Relaxed structures from a DFT study of gaseous SiH(NH2); name: amidohydridosilicon

They can include metastable forms and fragments. An ion may have rearranged or come apart. Learned potentials proposed many of the starting structures.

The neutral form of SiH(NH2) (3 H, 1 N and 1 Si atoms, singlet), relaxed in ωB97X-D3(BJ):
5
pbc="F F F"
Si 0.931 -0.288 -0.799
H -0.252 -0.41 -1.756
N -0.028 0.139 0.548
H -1.03 0.242 0.553
H 0.378 0.318 1.454

The cation of SiH(NH2) (3 H, 1 N and 1 Si atoms, charge +1, doublet), relaxed in ωB97X-D3(BJ):
5
pbc="F F F"
Si 0.451 -0.916 0.435
H 1.547 -1.226 -0.525
N -0.46 0.41 0.108
H -1.231 0.729 0.684
H -0.307 1.003 -0.703

The anion of SiH(NH2) (3 H, 1 N and 1 Si atoms, charge -1, doublet), relaxed in ωB97X-D3(BJ):
5
pbc="F F F"
Si 0.905 -0.236 -0.884
H -0.341 -0.4 -1.786
N -0.056 -0.073 0.655
H -0.962 0.371 0.59
H 0.455 0.338 1.424
